Relaxed crystal structures

CaBi6O4(PO4)4 (P-1), relaxed in r2SCAN+rVV10:
{"group": "P-1", "cell": {"a": 6.874, "b": 7.535, "c": 9.158, "alpha": 106.99, "beta": 93.9, "gamma": 112.45}, "sites": [["Ca", "1a", 0, 0, 0], ["Bi", "2i", 0.1864, 0.6986, 0.6728], ["Bi", "2i", 0.3365, 0.1341, 0.5099], ["Bi", "2i", 0.4302, 0.786, 0.0827], ["P", "2i", 0.0515, 0.2679, 0.7612], ["P", "2i", 0.3391, 0.392, 0.2537], ["O", "2i", 0.0513, 0.7953, 0.4128], ["O", "2i", 0.1133, 0.8338, 0.1498], ["O", "2i", 0.1222, 0.2405, 0.2714], ["O", "2i", 0.145, 0.503, 0.8357], ["O", "2i", 0.2284, 0.1884, 0.7605], ["O", "2i", 0.3161, 0.9099, 0.9025], ["O", "2i", 0.3432, 0.3201, 0.0793], ["O", "2i", 0.3532, 0.6109, 0.3122], ["O", "2i", 0.4475, 0.9722, 0.636], ["O", "2i", 0.4749, 0.6152, 0.6474]]}
